Relaxed surfaces of CoGeAl (Pnma)

Miller indices refer to the conventional cell with roughly a = 7.8 Å, b = 3.9 Å, c = 5.6 Å. A slab's termination, or an adsorbate's site, needn't be the most stable one. Unless it was free, the lattice is the bulk crystal's, which may come from another functional.

A (101) slab (8 Al, 8 Co and 8 Ge atoms), relaxed in RPBE:
24
Lattice="4.0057 0 0 0 9.715 0 0 0 22.3005" pbc="T T F"
Ge 1.001 2.024 7.093
Al 1.001 7.116 7.074
Al 3.004 0.001 8.185
Co 3.004 7.287 8.221
Co 3.004 2.519 8.317
Ge 3.004 4.921 8.302
Co 1.001 1.019 9.356
Al 1.001 3.505 9.445
Co 1.001 5.928 9.45
Ge 1.001 8.341 9.474
Ge 3.004 1.723 10.581
Al 3.004 6.686 10.638
Al 1.001 0.238 11.662
Ge 1.001 5.201 11.719
Ge 3.004 8.298 12.826
Co 3.004 0.996 12.85
Al 3.004 3.419 12.856
Co 3.004 5.905 12.945
Ge 1.001 2.002 13.999
Co 1.001 4.405 13.984
Al 1.001 6.923 14.116
Co 1.001 9.352 14.08
Ge 3.004 4.9 15.208
Al 3.004 9.523 15.227

A (101) slab with C added as an adsorbate (16 Al, 1 C, 16 Co and 16 Ge atoms), relaxed in RPBE with the first 24 atoms held:
49
Lattice="8.0115 0 0 0 9.715 0 0 0 22.3005" pbc="T T F"
Ge 1.001 2.024 5.843
Ge 5.007 2.024 5.843
Al 1.001 7.116 5.824
Al 5.007 7.116 5.824
Al 3.004 0.001 6.935
Al 7.01 0.001 6.935
Co 3.004 7.287 6.971
Co 7.01 7.287 6.971
Co 3.004 2.519 7.067
Co 7.01 2.519 7.067
Ge 3.004 4.921 7.052
Ge 7.01 4.921 7.052
Co 1.001 1.019 8.106
Co 5.007 1.019 8.106
Al 1.001 3.505 8.195
Al 5.007 3.505 8.195
Co 1.001 5.928 8.2
Co 5.007 5.928 8.2
Ge 1.001 8.341 8.224
Ge 5.007 8.341 8.224
Ge 3.004 1.723 9.331
Ge 7.01 1.723 9.331
Al 3.004 6.686 9.388
Al 7.01 6.686 9.388
Al 1.002 0.253 10.322
Al 5.007 0.206 10.442
Ge 1.001 5.22 10.468
Ge 5.007 5.191 10.47
Co 3.025 0.981 11.64
Co 6.99 0.982 11.639
Al 3.043 3.4 11.568
Al 6.972 3.4 11.568
Ge 2.998 8.284 11.559
Ge 7.016 8.285 11.558
Co 2.996 5.889 11.71
Co 7.019 5.889 11.71
Co 1.001 9.353 12.566
Ge 1.001 1.989 12.652
Co 1.001 4.361 12.683
Co 5.007 4.384 12.742
Ge 5.007 1.962 12.78
Al 5.007 6.88 12.905
Co 5.007 9.3 12.945
Al 1.001 6.799 13.121
Ge 2.998 4.826 13.952
Ge 7.016 4.826 13.952
Al 2.898 9.028 14.132
Al 7.117 9.027 14.132
C 1.002 8.408 14.32

A (101) slab with C added as an adsorbate (16 Al, 1 C, 16 Co and 16 Ge atoms), relaxed in RPBE with the first 24 atoms held:
49
Lattice="8.0115 0 0 0 9.715 0 0 0 22.3005" pbc="T T F"
Ge 1.001 2.024 5.843
Ge 5.007 2.024 5.843
Al 1.001 7.116 5.824
Al 5.007 7.116 5.824
Al 3.004 0.001 6.935
Al 7.01 0.001 6.935
Co 3.004 7.287 6.971
Co 7.01 7.287 6.971
Co 3.004 2.519 7.067
Co 7.01 2.519 7.067
Ge 3.004 4.921 7.052
Ge 7.01 4.921 7.052
Co 1.001 1.019 8.106
Co 5.007 1.019 8.106
Al 1.001 3.505 8.195
Al 5.007 3.505 8.195
Co 1.001 5.928 8.2
Co 5.007 5.928 8.2
Ge 1.001 8.341 8.224
Ge 5.007 8.341 8.224
Ge 3.004 1.723 9.331
Ge 7.01 1.723 9.331
Al 3.004 6.686 9.388
Al 7.01 6.686 9.388
Al 5.007 0.197 10.434
Al 1.001 0.296 10.376
Ge 1.001 5.147 10.443
Ge 5.007 5.182 10.46
Co 3.019 0.981 11.633
Co 6.994 0.981 11.633
Al 2.999 3.389 11.587
Al 7.015 3.389 11.587
Co 3.03 5.878 11.668
Co 6.984 5.878 11.668
Ge 3.053 8.271 11.769
Ge 6.961 8.271 11.769
Co 1.001 9.181 12.549
Co 1.001 4.406 12.707
Co 5.007 4.39 12.732
Ge 1.001 2.001 12.841
Ge 5.007 2.012 12.782
Al 1.001 6.832 12.759
Al 5.007 6.88 12.927
Co 5.007 9.377 12.93
Ge 2.999 4.857 13.948
Ge 7.014 4.857 13.948
Al 2.909 0.136 14.059
Al 7.104 0.136 14.059
C 1.001 0.566 14.31

A (101) slab with O added as an adsorbate (16 Al, 16 Co, 16 Ge and 1 O atoms), relaxed in RPBE with the first 24 atoms held:
49
Lattice="8.0115 0 0 0 9.715 0 0 0 22.3005" pbc="T T F"
Ge 1.001 2.024 5.843
Ge 5.007 2.024 5.843
Al 1.001 7.116 5.824
Al 5.007 7.116 5.824
Al 3.004 0.001 6.935
Al 7.01 0.001 6.935
Co 3.004 7.287 6.971
Co 7.01 7.287 6.971
Co 3.004 2.519 7.067
Co 7.01 2.519 7.067
Ge 3.004 4.921 7.052
Ge 7.01 4.921 7.052
Co 1.001 1.019 8.106
Co 5.007 1.019 8.106
Al 1.001 3.505 8.195
Al 5.007 3.505 8.195
Co 1.001 5.928 8.2
Co 5.007 5.928 8.2
Ge 1.001 8.341 8.224
Ge 5.007 8.341 8.224
Ge 3.004 1.723 9.331
Ge 7.01 1.723 9.331
Al 3.004 6.686 9.388
Al 7.01 6.686 9.388
Al 4.989 0.208 10.426
Al 0.985 0.255 10.391
Ge 1.006 5.215 10.473
Ge 5.04 5.18 10.476
Ge 2.934 8.283 11.49
Co 2.995 1.01 11.615
Co 6.967 0.974 11.584
Al 3.014 3.398 11.597
Al 6.973 3.396 11.634
Co 3.02 5.831 11.634
Ge 7.067 8.281 11.615
Co 7.049 5.912 11.713
Co 1.004 4.388 12.712
Co 1.017 9.348 12.744
Ge 0.993 1.983 12.763
Ge 4.98 1.971 12.794
Co 5.003 4.417 12.786
Al 5.04 6.903 12.813
Co 4.911 9.303 12.857
Al 1.066 6.894 13.165
Al 6.996 9.561 13.941
Ge 7.029 4.87 13.971
Ge 2.965 5.013 13.971
Al 2.939 8.612 14.113
O 2.258 6.991 14.629

A (101) slab with O added as an adsorbate (16 Al, 16 Co, 16 Ge and 1 O atoms), relaxed in RPBE with the first 24 atoms held:
49
Lattice="8.0115 0 0 0 9.715 0 0 0 22.3005" pbc="T T F"
Ge 1.001 2.024 5.843
Ge 5.007 2.024 5.843
Al 1.001 7.116 5.824
Al 5.007 7.116 5.824
Al 3.004 0.001 6.935
Al 7.01 0.001 6.935
Co 3.004 7.287 6.971
Co 7.01 7.287 6.971
Co 3.004 2.519 7.067
Co 7.01 2.519 7.067
Ge 3.004 4.921 7.052
Ge 7.01 4.921 7.052
Co 1.001 1.019 8.106
Co 5.007 1.019 8.106
Al 1.001 3.505 8.195
Al 5.007 3.505 8.195
Co 1.001 5.928 8.2
Co 5.007 5.928 8.2
Ge 1.001 8.341 8.224
Ge 5.007 8.341 8.224
Ge 3.004 1.723 9.331
Ge 7.01 1.723 9.331
Al 3.004 6.686 9.388
Al 7.01 6.686 9.388
Al 0.993 0.244 10.418
Al 4.992 0.212 10.409
Ge 1.008 5.207 10.463
Ge 5.024 5.204 10.467
Ge 2.98 8.304 11.39
Al 2.997 3.42 11.54
Co 6.984 0.978 11.556
Al 7.025 3.409 11.585
Co 2.991 0.989 11.655
Co 3.004 5.898 11.701
Co 7.047 5.924 11.728
Ge 7.014 8.282 11.772
Ge 4.986 2.005 12.704
Co 1.01 4.388 12.723
Co 5.02 4.392 12.711
Ge 1.024 2.021 12.798
Co 4.976 9.332 12.834
Co 0.89 9.431 12.846
Al 4.97 6.905 12.851
Al 1.101 6.854 13.001
Ge 3.033 4.809 13.941
Al 6.901 0.236 13.964
Ge 7.011 4.839 13.959
Al 3.01 9.079 13.968
O 1.575 8.051 14.291

A (101) slab (16 Al, 16 Co and 16 Ge atoms), relaxed in RPBE with the first 24 atoms held:
48
Lattice="8.0115 0 0 0 9.715 0 0 0 22.3005" pbc="T T F"
Ge 1.001 2.024 5.843
Ge 5.007 2.024 5.843
Al 1.001 7.116 5.824
Al 5.007 7.116 5.824
Al 3.004 0.001 6.935
Al 7.01 0.001 6.935
Co 3.004 7.287 6.971
Co 7.01 7.287 6.971
Co 3.004 2.519 7.067
Co 7.01 2.519 7.067
Ge 3.004 4.921 7.052
Ge 7.01 4.921 7.052
Co 1.001 1.019 8.106
Co 5.007 1.019 8.106
Al 1.001 3.505 8.195
Al 5.007 3.505 8.195
Co 1.001 5.928 8.2
Co 5.007 5.928 8.2
Ge 1.001 8.341 8.224
Ge 5.007 8.341 8.224
Ge 3.004 1.723 9.331
Ge 7.01 1.723 9.331
Al 3.004 6.686 9.388
Al 7.01 6.686 9.388
Al 1.002 0.231 10.409
Al 5.007 0.23 10.409
Ge 1.001 5.193 10.464
Ge 5.007 5.193 10.464
Co 3.004 0.986 11.599
Co 7.01 0.987 11.599
Al 3.004 3.408 11.597
Al 7.01 3.408 11.599
Ge 3.004 8.29 11.57
Ge 7.01 8.29 11.566
Co 3.004 5.894 11.692
Co 7.01 5.894 11.692
Ge 5.007 1.991 12.749
Co 1.001 4.394 12.728
Co 5.008 4.393 12.729
Ge 1.001 1.991 12.751
Co 1.002 9.34 12.826
Co 5.007 9.34 12.827
Al 1.001 6.912 12.861
Al 5.008 6.913 12.86
Ge 3.004 4.885 13.955
Ge 7.011 4.887 13.956
Al 3.004 9.515 13.971
Al 7.01 9.508 13.973
